Relaxed structures: amorphous Si0.7La0.3O1.13N0.48 on 4H-SiC

The learned potential PET-MAD made the insulator by melting and quenching. DFT then relaxed each cell, the stacks only partly.

A cell of the glass alone (La13N21O48Si30), relaxed in r2SCAN:
112
Lattice="11.5159 0.0135 0.0638 0.0135 11.7281 -0.1824 0.0638 -0.1824 11.4166" pbc="T T T"
O 0.307 5.012 0.232
O 6.801 8.372 0.377
O 5.559 10.797 0.498
O 1.071 2.374 0.623
O 11.286 8.061 0.557
N 4.546 6.295 0.694
O 8.533 0.206 0.886
Si 5.865 5.296 1.115
Si 7.91 7.444 1.149
Si 0.681 3.789 1.261
O 1.023 11.111 1.318
La 4.564 8.609 1.375
La 10.656 0.984 1.564
La 3.764 2.594 1.581
N 7.185 6.087 1.777
O 5.492 4.035 2.071
O 10.843 3.491 2.225
O 8.798 8.294 2.183
O 1.861 4.202 2.364
O 2.427 9.168 2.676
Si 1.581 10.526 2.704
La 6.996 11.587 2.661
La 10.891 7.755 2.777
O 4.743 1.043 3.136
O 5.558 9.613 3.182
O 9.913 5.675 3.389
O 2.376 0.037 3.52
O 1.389 6.456 3.641
O 0.24 10.205 3.627
Si 10.406 4.172 3.737
Si 1.635 4.893 3.896
La 7.39 5.055 3.889
N 9.973 0.593 4.046
N 4.826 6.492 4.243
Si 3.712 0.558 4.26
O 0.322 4.136 4.448
N 9.208 3.348 4.515
N 7.28 1.431 4.746
La 2.825 7.952 4.816
Si 5.695 9.907 4.767
Si 10.905 11.213 4.752
Si 8.965 1.734 4.936
N 2.851 4.447 5.021
N 7.208 10.536 4.968
O 4.383 11.083 4.972
O 5.564 4.006 5.123
O 3.092 1.711 5.221
Si 4.433 5.16 5.269
Si 5.661 7.201 5.592
O 10.138 10.022 5.591
N 7.32 6.856 5.701
O 0.516 0.19 5.809
N 5.083 8.789 5.869
Si 7.325 0.236 6.012
Si 2.661 3.058 6.062
O 1.946 9.545 6.474
N 8.81 1.082 6.697
N 4.812 6.102 6.712
O 2.026 7.015 6.825
N 1.166 2.693 6.949
La 6.237 2.784 6.936
Si 10.014 9.301 7.033
O 6.09 0.42 7.093
Si 0.936 0.948 7.172
O 3.813 3.186 7.176
O 11.253 5.179 7.24
Si 7.832 7.268 7.218
N 11.089 7.972 7.168
Si 1.279 8.326 7.307
O 8.471 8.807 7.368
La 4.11 10.614 7.355
Si 11.502 3.706 7.914
O 9.009 6.361 7.915
Si 10.644 6.509 7.936
O 2.249 0.415 8.019
O 10.552 10.327 8.136
Si 9.653 1.372 8.206
O 11.233 0.882 8.264
Si 5.001 6.574 8.292
N 10.019 3.056 8.443
O 6.562 7.306 8.353
O 7.189 4.276 8.657
O 4.098 7.864 8.836
O 1.594 8.71 8.922
O 0.932 4.194 9.203
La 2.995 2.544 9.31
O 5.289 2.702 9.292
N 4.734 5.351 9.433
O 5.266 10.806 9.38
N 8.913 0.307 9.535
Si 5.913 4.132 9.644
N 11.021 6.505 9.654
Si 10.077 10.698 9.66
Si 2.739 7.916 9.791
La 7.133 9.331 9.9
La 8.973 4.413 10.215
Si 0.813 5.527 10.204
N 9.522 9.183 10.234
N 2.307 6.354 10.326
La 1.933 10.982 10.575
O 11.201 11.367 10.612
Si 10.274 7.759 10.787
Si 5.221 0 10.95
Si 3.72 5.471 10.863
O 6.577 0.983 10.963
Si 8.209 0.972 11.005
O 3.084 8.944 10.98
N 3.747 0.824 11.103
O 6.544 4.344 11.132
O 3.246 3.946 11.175
O 8.914 2.392 11.321
O 9.003 6.773 11.301

A cell of the glass alone (La13N21O48Si30), relaxed in r2SCAN:
112
Lattice="11.6969 -0.1728 0.1324 -0.1728 11.6615 0.0879 0.1324 0.0879 11.7197" pbc="T T T"
La 5.578 3.639 0.177
Si 3.429 0.824 0.538
N 8.912 5.794 0.542
Si 9.995 2.998 0.609
O 11.379 3.874 0.57
O 5.675 8.828 0.641
N 10.071 1.237 0.818
O 3.53 4.769 0.916
La 11.418 6.365 0.879
La 8.093 8.155 0.876
N 2.622 2.199 1.02
La 6.24 11.306 0.986
O 1.847 9.223 1.431
La 3.409 7.322 1.498
O 4.164 0.059 1.89
N 8.897 3.467 1.855
Si 8.28 5.085 2.003
N 6.608 5.488 1.96
N 6.845 1.601 2.127
O 1.206 6.507 2.339
O 9.899 7.662 2.393
Si 10.632 0.739 2.488
O 0.215 1.944 2.507
Si 1.785 2.18 2.484
Si 3.509 4.296 2.476
O 7.357 9.828 2.582
O 10.973 10.886 2.641
Si 8.304 2.204 2.858
N 4.969 3.538 2.908
O 2.082 3.728 3.065
Si 5.554 5.225 3.275
N 3.926 5.751 3.293
Si 5.963 2.277 3.422
Si 3.841 0.265 3.539
O 2.526 1.204 3.545
N 9.415 1.193 3.588
O 5.358 8.517 3.631
La 0.613 9.646 3.633
N 8.834 5.527 3.658
Si 9.477 7.141 3.896
Si 6.902 9.095 3.922
O 2.705 8.024 4.067
O 5.094 1.118 4.18
N 7.404 3.03 4.194
La 1.674 5.862 4.427
O 8.109 8.057 4.368
N 3.376 10.497 4.406
Si 3.97 8.927 4.464
O 6.285 5.419 4.728
Si 7.754 4.679 4.766
N 10.775 7.487 4.91
O 0.667 11.447 5.168
O 6.72 9.98 5.294
O 11.369 2.204 5.595
Si 0.257 0.976 5.991
La 9.189 2.151 6.012
O 4.425 8.69 6.038
O 8.275 4.585 6.286
O 0.535 9.089 6.389
Si 11.453 7.458 6.487
N 0.907 6.391 6.608
Si 5.737 9.558 6.591
La 9.221 9.55 6.824
La 2.413 10.444 6.822
O 1.582 1.319 6.947
N 10.615 0.133 7.046
O 5.066 10.877 7.201
N 6.73 8.587 7.584
O 4.24 2.836 7.695
N 10.177 7.485 7.679
O 5.089 5.337 7.927
La 7.105 6.045 8.064
Si 1.52 6.205 8.138
O 7.791 1.737 8.206
O 2.488 4.907 8.444
O 3.239 0.256 8.543
Si 4.055 4.231 8.473
La 5.312 1.071 8.62
Si 1.917 1.179 8.556
N 7.892 10.759 8.638
O 2.393 7.504 8.658
Si 10.823 11.5 8.746
Si 6.913 9.485 9.018
O 0.674 11.669 9.035
O 10.526 9.899 9.086
Si 8.419 0.629 9.183
O 0.203 6.141 9.201
Si 10.485 6.802 9.163
O 1.767 2.413 9.504
O 9.291 5.738 9.506
N 10.059 0.761 9.709
O 5.56 9.948 9.911
O 4.276 3.888 10.066
Si 2.897 7.654 10.209
O 7.16 8.217 10.181
O 7.134 4.855 10.403
O 10.37 7.826 10.534
N 4.477 7.321 10.625
O 2.641 9.24 10.553
Si 10.534 9.481 10.669
O 7.931 0.711 10.843
Si 8.687 4.984 10.849
Si 5.568 8.52 10.807
O 9.343 3.484 10.928
La 1.987 4.021 11.004
O 1.971 6.755 11.23
Si 9.593 0.302 11.316
O 4.891 1.161 11.329
O 0.248 9.861 11.274
N 9.348 10.252 11.599
Si 1.799 10.005 11.706
O 2.345 11.518 11.704

A cell of the glass alone (La13N21O48Si30), relaxed in r2SCAN:
112
Lattice="11.4534 0.069 0.1464 0.069 11.7124 0.1425 0.1464 0.1425 11.8621" pbc="T T T"
O 8.008 10.279 0.313
La 10.078 4.966 0.405
Si 10.35 1.483 0.478
La 3.47 2.83 0.58
N 5.917 0.851 0.769
O 2.59 0.733 0.88
Si 9.521 10.352 0.991
O 11.27 7.332 1.276
N 9.764 0.227 1.428
O 10.941 2.792 1.434
N 1.946 9.142 1.406
O 1.583 4.153 1.626
O 8.288 4.918 1.624
La 4.432 8.088 1.585
La 6.971 2.836 1.665
N 6.812 8.034 1.835
Si 1.004 7.976 2.031
O 4.687 10.26 2.176
Si 5.662 11.542 2.231
O 4.737 3.672 2.302
O 1.998 6.755 2.542
N 9.289 9.359 2.545
Si 0.297 3.133 2.67
Si 7.523 9.262 2.7
Si 1.71 5.197 2.868
O 7.094 10.845 2.863
O 1.583 2.22 3.212
O 5.246 0.922 3.284
O 0.309 8.547 3.437
N 0.167 4.738 3.472
La 7.592 6.155 3.451
La 9.296 0.34 3.826
Si 4.444 4.088 3.818
Si 10.15 8.536 3.793
O 7.917 2.307 3.909
O 10.773 2.323 3.925
O 2.954 4.888 3.907
O 9.902 6.932 4.163
N 5.75 4.994 4.338
O 7.415 8.672 4.322
O 0.297 11.646 4.309
Si 0.688 1.466 4.401
O 3.142 0.248 4.691
Si 4.44 1.169 4.673
O 4.039 2.775 4.724
La 2.066 10.096 4.734
Si 10.485 5.379 4.842
N 9.056 4.554 4.98
O 9.746 9.392 5.161
Si 8.301 3.085 5.321
Si 8.169 9.309 5.623
O 7.689 10.846 5.84
N 1.108 1.961 5.941
O 3.665 8.914 5.859
N 5.485 0.978 6.001
Si 5.983 4.833 6.025
O 9.097 1.808 6.141
La 2.044 4.168 6.244
O 11.351 5.627 6.204
N 6.901 3.39 6.372
O 7.051 6.03 6.486
N 4.482 4.82 6.757
Si 6.506 11.475 6.849
O 7.954 8.364 6.875
O 1.261 10.911 6.887
Si 1.476 0.755 7.046
Si 6.055 2.141 7.171
Si 4.471 9.011 7.224
Si 6.895 7.262 7.532
O 5.335 7.613 7.466
O 3.005 0.955 7.578
N 5.654 10.238 7.555
Si 8.853 1.202 7.679
N 7.146 0.908 7.832
Si 4.311 4.271 8.318
La 9.901 6.459 8.305
O 10.913 8.289 8.322
O 9.672 11.585 8.261
O 0.601 1.05 8.437
N 4.891 2.613 8.428
O 2.686 4.423 8.534
O 9.134 2.485 8.655
N 3.706 9.22 8.747
Si 3.77 1.385 8.926
O 7.61 7.059 8.949
La 11.48 10.262 9.105
Si 5.001 10.245 9.195
O 5.122 5.218 9.404
La 3.172 7.048 9.676
O 4.723 11.836 9.655
Si 0.872 1.934 9.77
O 11.413 3.341 9.806
Si 9.713 3.205 9.968
O 9.376 4.777 10.025
N 2.574 1.746 10.143
O 6.204 9.888 10.237
La 7.086 0.376 10.727
N 1.247 8.173 10.691
O 2.167 10.749 10.91
O 10.054 7.163 10.994
Si 5.254 5.239 11.077
N 0.375 1.097 11.182
La 7.63 8.18 11.211
Si 1.996 0.525 11.411
N 9.301 2.458 11.433
O 3.761 8.607 11.36
O 3.674 5.336 11.498
O 5.925 6.637 11.51
O 5.858 3.842 11.603
Si 11.174 8.213 11.591
Si 2.263 9.246 11.595
N 10.623 9.777 11.681

A cell of the glass alone (La13N21O48Si30), relaxed in r2SCAN:
112
Lattice="11.757 0.2596 0.0751 0.2596 11.4334 0.1073 0.0751 0.1073 11.7012" pbc="T T T"
O 3.85 0.311 0.106
Si 5.305 1.084 0.055
N 4.05 5.098 0.362
O 8.07 2.026 0.516
O 3.979 7.756 0.506
Si 5.609 8.116 0.532
N 1.277 0.381 0.704
O 2.674 2.606 1.001
O 6.527 6.884 0.958
Si 9.698 10.194 1.079
Si 2.789 0.964 1.163
N 11.232 10.888 1.154
Si 3.422 6.336 1.261
N 10.729 6.323 1.35
N 1.793 6.722 1.382
O 5.671 9.455 1.48
O 5.941 0.864 1.631
Si 7.671 1.137 1.779
O 9.628 8.758 1.814
O 8.606 11.114 1.823
O 11.106 2.208 1.923
O 8.053 4.536 1.919
Si 11.682 0.707 1.971
Si 0.496 6.04 2.121
La 1.519 9.061 2.119
Si 10.047 7.406 2.581
O 3.173 0.609 2.656
O 0.671 4.524 2.751
O 4.063 6.317 2.835
Si 5.21 9.511 3.042
La 6.766 5.799 3.203
N 7.492 1.674 3.34
La 9.757 3.811 3.298
N 11.629 7.51 3.391
N 3.549 9.037 3.387
O 0.73 11.255 3.392
Si 5.865 1.055 3.461
O 8.906 6.888 3.571
O 5.78 8.043 3.67
N 5.906 10.789 3.895
Si 4.177 7.542 3.956
Si 0.807 4.375 4.453
La 2.134 0.79 4.638
N 5.083 2.035 4.563
O 1.248 2.875 4.737
O 8.043 4.506 4.764
N 11.04 5.291 5.048
N 1.665 5.817 4.97
Si 11.84 6.877 5.042
O 3.734 4.224 5.364
O 10.119 2.216 5.454
N 4.153 6.954 5.558
Si 6.004 10.54 5.612
La 7.622 2.29 5.651
Si 4.464 2.88 5.857
Si 3.073 5.621 5.96
O 4.487 11.093 6.028
O 5.927 9.019 6.136
La 8.864 6.21 6.222
N 7.325 11.372 6.169
N 11.441 7.822 6.362
O 6.651 6.621 6.716
Si 5.371 7.589 6.684
O 9.746 10.076 6.705
O 3.475 1.875 6.815
Si 10.477 1.718 6.919
O 5.659 3.403 6.872
O 11.778 0.753 7.181
Si 3.73 0.307 7.322
Si 8.482 10.972 7.297
Si 10.684 8.93 7.392
O 9.134 0.949 7.486
O 2.531 10.898 7.503
N 2.697 5.414 7.58
O 8.058 3.912 7.658
O 10.608 2.905 8.042
La 0.545 5.851 8.127
O 10.049 5.397 8.154
O 4.675 7.816 8.161
O 9.598 8.062 8.219
Si 6.53 3.437 8.289
Si 1.048 10.915 8.257
Si 9.461 3.978 8.563
N 11.872 9.701 8.571
N 6.771 1.893 8.79
N 7.789 10.662 8.819
N 4.891 11.337 8.751
Si 6.223 0.331 9.068
O 6.061 4.632 9.259
La 3.965 5.737 9.426
O 1.904 7.612 9.536
La 3.913 9.404 9.722
O 1.561 11.343 9.746
Si 0.611 8.497 9.937
La 8.303 8.511 10.046
O 9.086 3.571 10.061
La 8.839 1.086 10.169
O 2.69 3.715 10.407
O 11.149 7.819 10.558
O 11.142 1.236 10.696
O 11.573 5.273 10.677
O 5.93 8.682 10.692
O 6.306 0.274 10.781
O 9.031 6.369 10.974
O 1.053 9.503 11.165
O 9.387 10.192 11.22
Si 10.595 6.407 11.323
Si 0.634 11.186 11.262
La 0.581 2.974 11.355
N 5.23 2.81 11.514
La 7.287 4.461 11.527
Si 3.767 3.616 11.676

A cell of the glass alone (La13N21O48Si30), relaxed in r2SCAN:
112
Lattice="11.188 -0.3082 0.4479 -0.3082 11.6068 -0.0361 0.4479 -0.0361 11.7994" pbc="T T T"
O 0.916 3.984 0.103
O 3.914 4.046 0.157
O 3.379 8.341 0.239
La 9.943 3.249 0.606
La 8.233 -0.156 1.111
O 1.557 6.666 1.059
O 6.324 7.23 1.124
Si 2.626 0.716 1.174
O 10.441 11.265 1.178
O 9.52 7.147 1.291
O 2.052 10.741 1.521
Si 6.794 4.319 1.682
La 2.319 4.472 1.831
O 6.428 2.717 1.854
La 10.917 9.08 1.879
N 8.398 4.773 1.99
N 1.334 1.603 2.086
O 5.561 9.852 2.096
N 3.763 1.458 2.381
O 8.68 9.576 2.392
Si 10.938 0.637 2.515
N 9.584 1.648 2.547
Si 8.983 6.3 2.578
Si 6.23 6.874 2.675
Si 5.341 1.858 2.783
N 5.833 5.153 2.831
La 3.12 9.182 2.918
O 6.323 0.597 3.075
Si 2.397 1.715 3.444
N 7.738 7.274 3.439
O 0.892 8.343 3.399
O 10.309 6.022 3.483
O 4.906 7.435 3.516
Si 5.658 10.615 3.534
O 1.691 5.77 3.694
Si 0.477 6.835 3.833
Si 8.214 8.969 3.841
O 10.679 11.141 3.755
O 5.201 2.839 4.099
O 2.332 3.181 4.084
La 8.507 2.622 4.374
Si 5.541 4.4 4.372
N 7.128 10.263 4.379
O 2.199 0.531 4.533
N 4.341 10.359 4.509
O 4.264 5.29 5.002
N 9.498 8.983 4.976
Si 4.56 6.928 5.056
Si 10.098 10.545 5.132
N 6.778 4.416 5.528
N 0.094 6.568 5.492
O 7.06 1.29 5.748
O 9.987 3.842 5.675
O 3.388 7.787 5.653
Si 7.325 11.376 5.695
O 6.001 7.099 5.834
La 1.704 4.568 5.852
N 9.306 0.012 6.013
Si 1.753 0.296 6.07
O 8.638 6.306 6.115
N -0.012 10.909 6.102
Si 9.937 5.3 6.324
Si 7.059 5.918 6.251
O 1.274 1.803 6.58
La 4.249 9.766 6.762
O 2.556 11.18 6.892
O 6.624 10.619 6.98
La 10.464 8.099 7.13
Si 9.83 11.298 7.482
O 2.511 5.576 7.845
La 6.689 2.985 7.901
O 6.835 5.735 7.856
O 10.051 5.267 7.956
Si 0.81 2 8.201
N 8.904 10.088 8.361
N 0.478 3.617 8.521
O 4.559 7.112 8.462
O 2.095 8.264 8.485
Si 7.227 10.581 8.518
N 10.474 0.82 8.708
Si 2.959 6.841 8.683
N 8.785 3.027 8.833
N 2.18 1.573 9.061
Si 10.149 4.059 9.077
Si 5.771 6.125 9.071
N 7.555 0.614 9.164
O 4.85 0.575 9.323
O 6.197 9.657 9.269
O 9.548 7.733 9.374
Si 9.057 1.491 9.531
N 5.3 4.549 9.498
Si 1.521 9.364 9.614
O 11.231 9.599 9.654
O 2.594 10.531 9.709
Si 9.58 9.301 9.782
Si 3.225 0.559 9.905
La 2.612 3.755 10.028
O 6.531 6.965 10.192
Si 6.178 0.789 10.298
O 2.785 6.481 10.286
O 6.197 2.399 10.602
O 9.96 4.748 10.554
Si 5.66 3.901 11.023
O 1.391 8.539 11.032
O 9.305 1.472 11.143
La 8.611 6.522 11.234
O 8.821 9.579 11.16
N 3.357 1.142 11.439
La 5.912 9.018 11.53
O 6.496 -0.109 11.581
Si 2.547 7.436 11.622
O 6.95 4.536 11.871

A cell of the glass alone (La13N21O48Si30), relaxed in r2SCAN:
112
Lattice="11.9621 -0.0884 0.3562 -0.0884 11.6142 0.0822 0.3562 0.0822 11.8954" pbc="T T T"
N 0.967 10.475 0.11
N 3.746 0.453 0.432
Si 10.002 8.073 0.405
N 1.667 7.695 0.457
O 11.143 2.771 0.668
Si 4.598 1.825 0.947
N 2.538 4.907 0.899
Si 0.75 9.077 1.013
N 6.278 1.701 1.073
O 9.263 6.741 1.121
La 7.044 7.638 1.097
Si 4.038 5.69 1.436
Si 1.648 6.287 1.536
Si 7.635 2.575 1.555
N 11.097 8.577 1.599
O 9.026 1.625 1.916
La 1.877 0.43 1.961
La 9.793 10.682 2.039
Si 10.588 2.255 2.123
N 5.131 4.694 2.097
O 3.584 2.146 2.226
O 11.438 0.877 2.433
O 0.326 6.148 2.389
N 3.079 6.67 2.519
O 1.354 9.562 2.533
O 7.511 3.596 2.845
O 8.522 8.757 2.806
O 10.719 3.372 3.246
Si 6.375 4.768 3.208
N 7.017 6.352 3.373
La 10.273 6.868 3.388
La 3.541 3.524 3.996
Si 3.164 7.028 4.135
Si 0.967 9.328 4.14
O 8.558 10.795 4.241
Si 8.051 9.24 4.259
O 6.515 8.837 4.446
O 1.512 1.771 4.501
O 5.714 4.194 4.604
Si 6.273 7.198 4.64
N 11.313 8.871 4.646
O 4.652 7.2 4.679
O 1.338 10.822 4.741
N 2.009 8.126 4.801
O 4.579 1.682 5.001
O 2.546 5.763 5.106
N 9.185 1.589 5.35
O 8.899 8.435 5.377
La 11.168 2.67 5.451
Si 1.438 0.563 5.621
Si 8.969 -0.009 5.661
La 6.96 2.443 5.727
Si 1.548 6.839 5.909
Si 10.3 9.105 5.966
O 4.74 10.678 6.024
O 11.97 6.255 6.081
O 6.794 6.788 6.115
Si 4.24 0.623 6.15
O 7.331 11.371 6.304
O 9.471 6.13 6.352
N 9.942 10.604 6.606
N 2.706 0.507 6.746
O 12.137 0.746 6.984
N 7.624 4.369 7.044
Si 7.917 6 6.967
O 0.721 3.695 7.096
Si 5.998 10.993 7.1
Si 10.794 6.548 7.223
O 5.41 0.924 7.319
O 10.754 8.215 7.335
O 1.974 7.229 7.396
O 10.145 3.404 7.627
La 3.262 9.322 7.991
O 7.894 1.962 8.127
Si 8.541 3.446 8.092
N 5.911 9.9 8.304
Si 11.456 4.054 8.443
O 8.083 6.855 8.398
La 1.638 2.004 8.456
N 11.144 5.721 8.635
La 10.85 10.568 8.793
N 1.089 9.524 9.145
O 5.777 6.339 9.345
O 8.495 3.87 9.64
O 0.659 0.372 9.712
La 0.951 7.104 9.67
Si 7.182 7.077 9.724
Si 6.838 10.158 9.68
O 8.219 11.021 9.71
N 11.673 3.207 9.88
N 3.488 7.747 9.951
O 3.616 4.964 10.149
O 3.182 10.969 10.051
Si 4.455 6.379 10.253
O 7.022 8.62 10.293
Si 1.472 10.698 10.32
La 7.568 1.775 10.455
O 5.856 11.075 10.707
O 10.82 7.668 10.85
O 1.958 3.081 11.01
Si 0.377 3.662 11.012
La 9.769 5.16 11.086
O 7.77 6.413 11.068
O 0.345 5.26 11.229
Si 4.314 10.982 11.305
Si 3.246 4.005 11.453
Si 3.582 8.089 11.633
O 4.559 3.085 11.673
N 4.774 6.811 11.962
O 4.243 9.502 12.035
O 8.546 3.378 12.114
O 9.232 9.344 12.207
